Relaxed structures from a DFT study of interstitial H near the interface of HfO2/SiO2 on Si0.75Ge0.25(001) strained to Si

They can include metastable forms and reference structures, such as a clean host or a free molecule. Learned potentials proposed many of the starting structures, and made any amorphous part.

A periodic cell (Ge44H9Hf66O260Si200, charge -1), relaxed in HSE06:
579
Lattice="10.8885 10.8885 0 -10.8885 10.8885 0 1.0626 -0.3853 38.1647" pbc="T T T"
O -2.572 8.131 0.136
O -8.043 13.642 0.085
O 2.844 13.649 0.085
O -2.565 19.016 0.137
Si -1.414 9.269 0.216
Si -6.847 14.744 0.24
Si 4.042 14.748 0.235
Si -1.41 20.157 0.216
Si 1.597 1.741 0.34
Si 1.998 7.062 0.305
Si -6.816 9.385 0.289
Si 4.069 9.388 0.293
Si 1.597 12.633 0.341
Si 2.003 17.951 0.3
Si -3.686 6.986 0.412
Si -3.68 17.873 0.417
Si -1.753 3.562 0.505
Si -3.397 12.688 0.513
Si 7.494 12.686 0.51
Si -1.757 14.453 0.507
Si 0.246 8.143 1.513
Si 0.253 19.028 1.509
Si 3.057 5.501 1.648
Ge -5.299 8.185 1.646
Ge 5.59 8.187 1.643
Ge -8.061 10.937 1.55
Ge 2.825 10.943 1.555
Si 8.506 10.932 1.649
Si -5.217 13.664 1.631
Si 5.673 13.669 1.62
Si 3.059 16.389 1.648
Ge -2.59 5.386 1.737
Si -2.384 10.935 1.651
Ge -2.584 16.276 1.749
Ge 0.066 2.757 1.773
Ge 0.063 13.645 1.774
Si -6.597 12.252 2.939
Si 4.296 12.267 2.935
Ge 1.555 4.206 3.012
Si -1.082 6.783 2.953
Si -9.372 9.525 2.98
Si 1.515 9.527 2.983
Ge -3.873 9.612 2.99
Ge 7.021 9.608 2.989
Ge 1.549 15.1 3.011
Si -1.069 17.677 2.958
Si -3.978 4.096 3.143
Si -6.557 6.801 3.114
Si 4.331 6.803 3.11
Si -1.123 1.289 3.178
Si -1.129 12.183 3.183
Si -3.987 14.994 3.15
Si -2.544 2.715 4.428
Si 0.185 5.508 4.431
Si -7.98 8.199 4.375
Ge -2.479 8.152 4.353
Si 2.909 8.203 4.375
Si -5.28 10.934 4.386
Si 5.609 10.943 4.369
Ge -7.942 13.616 4.362
Si -2.553 13.609 4.433
Ge 2.93 13.617 4.362
Si 0.19 16.394 4.446
Ge -2.482 19.023 4.352
Si -5.243 5.473 4.522
Si 5.635 5.483 4.532
Si -10.632 10.843 4.48
Si 0.252 10.847 4.479
Si 1.531 6.868 5.742
Si 1.589 1.369 5.803
Si -1.158 4.095 5.782
Si 4.243 4.115 5.795
Si -3.848 6.828 5.827
Si 7.023 6.838 5.838
Si -6.608 9.549 5.773
Si -1.15 9.521 5.78
Si 4.273 9.585 5.757
Si -3.925 12.266 5.762
Si 1.581 12.257 5.813
Si 6.975 12.258 5.752
Si -1.169 14.991 5.791
Si 4.256 14.99 5.786
Si 1.56 17.742 5.755
Si -1.151 20.401 5.766
Ge 2.826 5.463 7.129
Si 5.674 8.275 7.129
Ge -2.538 10.896 7.134
Ge 8.362 10.893 7.133
Ge 5.61 13.604 7.149
Si 0.207 2.73 7.162
Si -2.481 5.471 7.177
Si -5.232 8.196 7.167
Ge 0.185 8.168 7.185
Si -7.928 10.932 7.172
Si 2.946 10.927 7.178
Ge -5.282 13.622 7.158
Si 0.199 13.621 7.161
Si -2.501 16.359 7.184
Ge 2.899 16.366 7.16
Ge 0.176 19.037 7.174
H 5.507 5.654 7.326
Si 4.562 6.577 8.289
Si -1.151 1.368 8.516
Ge -3.892 4.118 8.543
Si -6.573 6.815 8.537
Ge -9.325 9.569 8.545
Si -1.131 12.231 8.526
Si 1.536 14.99 8.548
Si 1.518 4.104 8.557
Si -1.159 6.798 8.597
Si -3.881 9.537 8.561
Ge 1.624 9.515 8.581
Si 7.006 9.562 8.562
Si -6.597 12.259 8.586
Si 4.29 12.252 8.585
Ge -3.878 14.989 8.571
Si -1.172 17.683 8.596
Ge 3.099 8.019 9.831
Si 2.946 2.799 9.899
Si -5.263 5.468 9.943
Si -2.526 8.183 9.939
Si 8.347 8.181 9.936
Si -5.199 10.915 9.935
Si 0.173 10.861 9.899
Si 5.677 10.91 9.947
Si 11.029 10.892 9.912
Ge -2.508 13.555 9.95
Ge 8.359 13.581 9.95
Si 2.942 13.675 9.897
Si 0.201 16.332 9.95
Si 5.658 5.429 10.002
Si 0.209 5.456 9.965
Ge -7.927 8.17 9.953
Si 1.55 1.398 11.123
Si 1.554 12.269 11.125
Si 4.345 9.509 11.242
Si -1.188 4.114 11.28
Si -3.908 6.831 11.274
Si 1.598 6.831 11.293
Si 6.985 6.83 11.299
Si -1.185 9.538 11.346
Si 9.685 9.54 11.343
Si -6.515 9.555 11.283
Si -1.181 14.987 11.282
Si 4.302 14.998 11.349
Si 1.558 17.69 11.325
Si 4.301 4.103 11.38
Si -3.88 12.22 11.4
Si 6.994 12.227 11.395
Ge 0.168 2.658 12.541
Ge -7.933 10.992 12.499
Ge 2.966 10.967 12.482
Ge 0.178 13.536 12.541
Ge -2.564 5.474 12.682
Si 2.964 5.538 12.702
Ge -5.204 8.186 12.746
Si 0.218 8.165 12.664
Ge 5.678 8.199 12.742
Ge -2.547 16.361 12.687
Si 2.975 16.419 12.7
Si 0.201 19.066 12.674
Si -2.548 10.851 12.798
Si 8.333 10.86 12.797
Si -5.228 13.607 12.765
Si 5.654 13.617 12.757
Ge 1.56 4.073 13.884
Si -9.248 9.589 13.864
Si 1.644 9.585 13.861
Ge 1.569 14.953 13.881
Si -1.15 6.847 14.06
Si -6.602 12.211 14.071
Si -1.118 12.197 14.059
Si 4.281 12.207 14.054
Si 9.766 12.202 14.056
Si -3.904 14.99 14.146
Si 6.976 14.99 14.145
Si -1.143 17.731 14.074
Si -6.655 6.909 14.181
Si 4.237 6.911 14.179
Ge -3.852 9.512 14.346
Ge 7.032 9.516 14.345
Si 2.634 2.493 15.224
Si 0.01 5.203 15.217
Si 2.642 13.375 15.223
Si 0.025 16.088 15.222
Si 0.546 0.173 15.288
Si -2.19 2.965 15.305
Si -7.635 8.767 15.338
Si 3.258 8.768 15.338
Si 0.552 11.057 15.286
Si -2.182 13.853 15.305
Si -5.046 5.752 15.442
Si 5.846 5.755 15.439
Si -5.836 10.41 15.386
Si 5.054 10.419 15.383
Si -2.637 7.816 15.622
Si 8.251 7.823 15.623
O 1.561 1.371 15.736
O 1.564 12.258 15.734
O -1.092 4.097 15.787
O -1.078 14.981 15.786
O -3.823 6.735 15.896
O 7.068 6.739 15.893
H 0.764 5.812 16.333
H 0.786 16.686 16.339
O 3.061 3.284 16.578
O -2.728 13.091 16.649
O 8.154 13.09 16.647
O 3.064 14.167 16.578
O 0.308 10.241 16.696
O 0.303 21.13 16.696
O 2.482 8.648 16.817
H -5.599 10.832 16.797
H 5.287 10.854 16.791
O 2.476 19.536 16.815
O 5.135 5.383 16.862
O 5.129 16.272 16.864
O -1.988 8.061 17.12
O -1.989 18.952 17.123
Si 1.281 9.359 17.663
Si 1.278 20.25 17.663
Si 2.589 3.376 18.115
Si -3.027 13.597 18.15
Si 7.859 13.597 18.15
Si 2.589 14.26 18.114
O -4.422 14.414 18.083
O 6.467 14.417 18.083
O 1.069 3.976 18.235
O -0.846 5.909 18.176
O 1.069 14.861 18.235
O -0.842 16.799 18.173
Si 5.313 4.639 18.27
Si 5.311 15.527 18.272
Si -1.094 7.498 18.355
O 0.336 8.249 18.368
Si -1.094 18.387 18.356
O 0.335 19.142 18.371
O -1.666 3.467 18.636
O -1.666 14.359 18.638
O 3.823 4.215 18.782
Si -0.387 4.482 18.802
O -8.927 10.263 18.824
O 1.96 10.258 18.829
O -8.22 12.795 18.756
O 2.668 12.79 18.754
O 3.821 15.1 18.784
Si -0.385 15.371 18.801
O -3.404 12.37 19.109
O 7.481 12.37 19.109
O -4.954 5.566 19.448
O 5.939 5.565 19.447
Si -8.835 11.637 19.674
Si 2.053 11.634 19.675
O -1.865 7.746 19.791
O -1.865 18.632 19.793
O 0.548 1.25 20.046
O 0.548 12.137 20.047
O -4.23 10.07 20.133
O 6.659 10.069 20.133
O -0.177 4.704 20.378
Si -3.362 11.429 20.404
Si 7.526 11.429 20.404
O -0.176 15.595 20.378
O -1.775 11.129 20.627
O 9.114 11.13 20.625
Si -4.519 5.181 20.96
O -7.977 11.458 21.026
O 2.911 11.458 21.027
Si -4.519 16.069 20.96
Si -0.507 1.019 21.218
Si -0.507 11.906 21.219
O -3.079 4.529 21.25
O -3.079 15.418 21.252
Si -1.697 7.979 21.386
Si -1.697 18.866 21.387
Hf -4.899 8.788 21.451
Hf 5.989 8.787 21.451
O -5.625 15.047 21.595
O 5.264 15.048 21.596
O -4.526 6.652 21.665
O 6.362 6.651 21.665
O 3.235 5.759 21.834
O -0.543 8.939 21.791
O -3.836 12.098 21.788
O 7.053 12.097 21.788
O 3.234 16.647 21.834
O -0.544 19.828 21.791
Hf -1.187 4.454 21.983
O -6.743 8.226 22.047
O 4.146 8.226 22.048
Hf -1.186 15.342 21.983
O -0.864 2.402 22.061
O -0.864 13.29 22.061
O -1.58 6.565 22.231
O -3.048 8.546 22.198
O 7.84 8.545 22.198
O -1.579 17.453 22.233
O 2.84 3.147 22.332
O 1.549 7.705 22.316
O 2.839 14.035 22.333
O 1.55 18.595 22.315
Si 3.874 4.368 22.355
Si 3.873 15.257 22.355
O 0.155 0.274 22.498
Si 3.008 7.188 22.536
O 0.155 11.162 22.499
Si 3.008 18.077 22.535
O -5.477 10.249 22.735
O 5.412 10.248 22.735
Hf -7.766 11.922 22.931
Hf 3.122 11.922 22.932
O 0.376 4.799 23.311
Hf 0.692 9.234 23.297
O 0.376 15.688 23.311
Hf 0.692 20.123 23.297
O -8.298 9.957 23.447
O 2.59 9.956 23.448
Hf -3.322 6.626 23.484
Hf -3.323 17.513 23.484
Hf -4.32 11.733 23.678
Hf 6.569 11.732 23.678
O -6.01 12.817 23.73
O 4.879 12.817 23.73
O 1.576 1.818 23.884
O 1.576 12.707 23.885
O 3.83 4.597 24.01
O -4.43 5.002 23.988
O 3.829 15.486 24.01
O -4.43 15.89 23.989
Hf -0.461 1.541 24.111
O -2.046 4.859 24.109
Hf -0.461 12.429 24.111
O -2.046 15.747 24.11
O 3.34 7.207 24.208
O -5.018 7.6 24.21
O 5.871 7.6 24.211
O -2.492 12.866 24.162
O 8.396 12.866 24.162
O 3.34 18.097 24.207
Hf 1.833 3.828 24.337
Hf -6.45 9.189 24.286
Hf 4.438 9.188 24.286
Hf 1.833 14.716 24.337
O 0.563 7.825 24.826
O 0.563 18.714 24.825
Hf -0.475 6.029 24.888
O -2.173 7.434 24.942
O -0.257 10.609 24.897
O 10.632 10.609 24.896
Hf -0.475 16.918 24.888
O -2.173 18.322 24.942
O -4.677 10.151 25.052
O 6.212 10.151 25.052
Hf 5.031 5.912 25.153
O -7.185 11.215 25.232
O 3.704 11.215 25.232
Hf -3.4 14.49 25.177
Hf 7.488 14.491 25.176
Hf 5.032 16.801 25.152
O 0.106 3.059 25.421
O 0.106 13.948 25.421
O 1.365 5.48 25.616
O 1.365 16.369 25.616
O -4.326 12.561 25.683
O 6.563 12.561 25.683
Hf -6.362 13.07 25.865
Hf 4.526 13.07 25.865
O 2.704 3.003 26.053
O 2.704 13.891 26.053
O -5.314 14.89 26.095
O 5.574 14.891 26.094
Hf 2.147 7.311 26.172
O -7.189 8.769 26.186
O 3.7 8.769 26.186
Hf 2.147 18.2 26.172
O -4.201 6.263 26.491
O 6.688 6.263 26.491
O 3.744 6.02 26.67
O -2.288 9.761 26.68
O 8.601 9.761 26.68
O 3.744 16.909 26.669
O -1.111 5.993 26.766
O -1.111 16.881 26.765
Hf -2.596 7.574 26.942
Hf 8.292 7.574 26.942
Hf -4.07 10.64 26.912
Hf 6.818 10.639 26.912
O 1.45 0.767 27.019
O 1.274 9.115 27.035
Hf -0.369 10.421 26.951
Hf 10.52 10.421 26.951
O 1.45 11.655 27.019
O 1.274 20.004 27.034
O -2.912 3.748 27.07
Hf -7.876 10.465 27.073
Hf 3.012 10.465 27.073
O -2.912 14.636 27.071
O -0.966 1.449 27.204
O -0.967 12.338 27.205
Hf 0.93 2.705 27.321
Hf 0.929 13.593 27.321
O -6.204 11.783 27.508
O 4.685 11.783 27.508
O -4.393 8.821 27.721
O 6.496 8.82 27.721
Hf -4.386 4.913 28.059
Hf -4.385 15.801 28.059
O 1.935 6.895 28.228
O -0.921 7.928 28.18
O 1.935 17.784 28.227
O -0.921 18.817 28.179
O -3.636 12.024 28.34
O 7.253 12.023 28.339
O -0.51 3.908 28.359
O -0.51 14.796 28.36
O 2.234 3.779 28.48
Hf -2.023 13.381 28.541
Hf 8.865 13.381 28.54
O 2.234 14.667 28.479
O -5.988 14.567 28.633
O 4.901 14.567 28.632
Hf 3.372 5.462 28.655
O -2.871 6.169 28.705
Hf 3.372 16.35 28.654
O -2.871 17.057 28.706
Hf -0.939 5.852 28.907
Hf -0.939 16.74 28.907
O -5.679 6.393 29.006
O 5.21 6.393 29.006
O -8.124 9.711 29.036
O 2.765 9.711 29.036
O -0.274 10.321 29.03
O 10.614 10.321 29.03
Hf 0.824 8.503 29.138
Hf 0.824 19.392 29.138
Hf -5.301 12.765 29.363
Hf 5.588 12.765 29.362
O 0.914 1.862 29.518
O 0.913 12.75 29.518
Hf -5.128 8.331 29.551
Hf 5.761 8.331 29.551
O -3.597 14.348 29.569
O 7.291 14.348 29.568
O -5.49 10.482 29.81
O 5.398 10.482 29.81
O -7.166 12.392 30.056
O 3.722 12.392 30.055
O 0.169 6.928 30.269
O 0.169 17.817 30.269
Hf 2.348 2.964 30.363
O -1.628 12.752 30.427
O 9.26 12.752 30.426
Hf 2.348 13.853 30.362
O 2.886 5.098 30.536
O -3.517 8.214 30.533
O 7.372 8.212 30.533
O 2.886 15.986 30.535
Hf -7.285 10.363 30.685
Hf 3.604 10.362 30.685
Hf -0.003 11.366 30.744
Hf 10.885 11.366 30.743
O -1.351 4.64 30.912
O -1.352 15.529 30.912
O 0.892 9.349 31.044
O 0.892 20.238 31.044
O -6.482 8.479 31.055
O 4.407 8.479 31.056
O -5.042 13.378 31.403
O 5.847 13.377 31.402
Hf -2.967 14.121 31.561
Hf 7.922 14.121 31.56
O 1.94 0.837 31.758
O 1.056 3.677 31.823
O 1.939 11.726 31.758
O 1.056 14.565 31.822
Si -0.312 4.485 32.128
Si -3.18 8.401 32.099
Si 7.709 8.4 32.099
Si -0.312 15.374 32.128
O 3.504 3.379 32.221
O -3.823 4.916 32.238
O 3.504 14.267 32.219
O -3.821 15.804 32.243
Hf 0.268 7.856 32.307
Hf 0.267 18.745 32.307
O 2.393 7.205 32.418
O -1.722 7.836 32.352
O -1.015 10.979 32.436
O 9.873 10.979 32.436
O 2.393 18.093 32.418
O -1.721 18.725 32.352
O -3.425 9.943 32.484
O 7.463 9.943 32.482
Hf 2.511 5.179 32.621
Hf 2.511 16.067 32.619
Si -6.065 13.479 32.674
Si 4.823 13.479 32.672
O 0.348 5.802 32.772
O -3.081 12.585 32.789
O 7.808 12.585 32.787
O 0.348 16.69 32.772
O -4.386 7.582 32.911
O 6.503 7.582 32.913
O -7.682 9.832 32.858
O 3.206 9.832 32.858
O -6.644 11.997 33.03
O 4.245 11.997 33.028
O 4.729 5.946 33.102
Hf -6.838 7.944 33.125
Hf 4.051 7.945 33.126
Si -2.482 11.128 33.09
Si 8.406 11.128 33.088
Si -8.152 11.354 33.149
Si 2.736 11.354 33.149
O 4.728 16.834 33.099
O -1.123 3.577 33.234
Si -4.513 5.933 33.249
O -1.123 14.464 33.233
Si 6.376 5.933 33.253
O -5.466 14.189 34.011
O 5.423 14.189 34.008
O 0.288 8.71 34.094
O 0.289 19.597 34.094
O 1.913 0.777 34.461
O 1.913 11.665 34.462
O 2.439 5.196 34.577
O 2.439 16.082 34.575
O -3.704 5.835 34.658
O -2.63 10.947 34.71
O 8.257 10.947 34.708
O -3.705 16.725 34.663
Si -0.911 3.421 34.897
Si -0.911 14.309 34.897
O 3.413 7.602 34.975
O 3.414 18.487 34.975
O 0.616 2.872 35.231
O 0.616 13.76 35.231
O -1.267 4.897 35.433
O -1.631 7.451 35.399
O -2.1 13.375 35.421
O 8.789 13.375 35.42
O -1.266 15.785 35.431
O -1.63 18.339 35.401
O 3.48 2.521 35.484
Si -0.139 8.128 35.529
O 3.48 13.409 35.482
Si -5.784 13.667 35.542
Si 5.104 13.668 35.539
Si -0.137 19.015 35.53
Si 1.95 1.944 35.598
Si -2.408 6.051 35.626
Si 2.437 6.442 35.604
Si 1.95 12.832 35.598
Si -2.406 16.938 35.629
Si 2.438 17.327 35.603
Si -3.089 12.116 35.725
Si 7.8 12.116 35.724
O -4.699 12.441 35.66
O 6.19 12.443 35.66
O 0.93 6.97 35.87
O 0.932 17.857 35.871
O -0.08 9.193 36.78
O -5.452 14.654 36.794
O 5.434 14.658 36.789
O -0.076 20.081 36.78
O 1.864 1.244 37.05
O 2.835 5.871 37.07
O -3.031 5.987 37.118
O 1.864 12.134 37.051
O 2.837 16.754 37.069
O -3.023 16.871 37.123
H -5.102 9.574 37.247
H 5.774 9.578 37.246
O -2.78 11.66 37.229
O 8.109 11.658 37.226
H -0.209 3.61 37.345
H -0.211 14.497 37.347
O -6.856 7.896 37.97
O 4.02 7.905 37.981
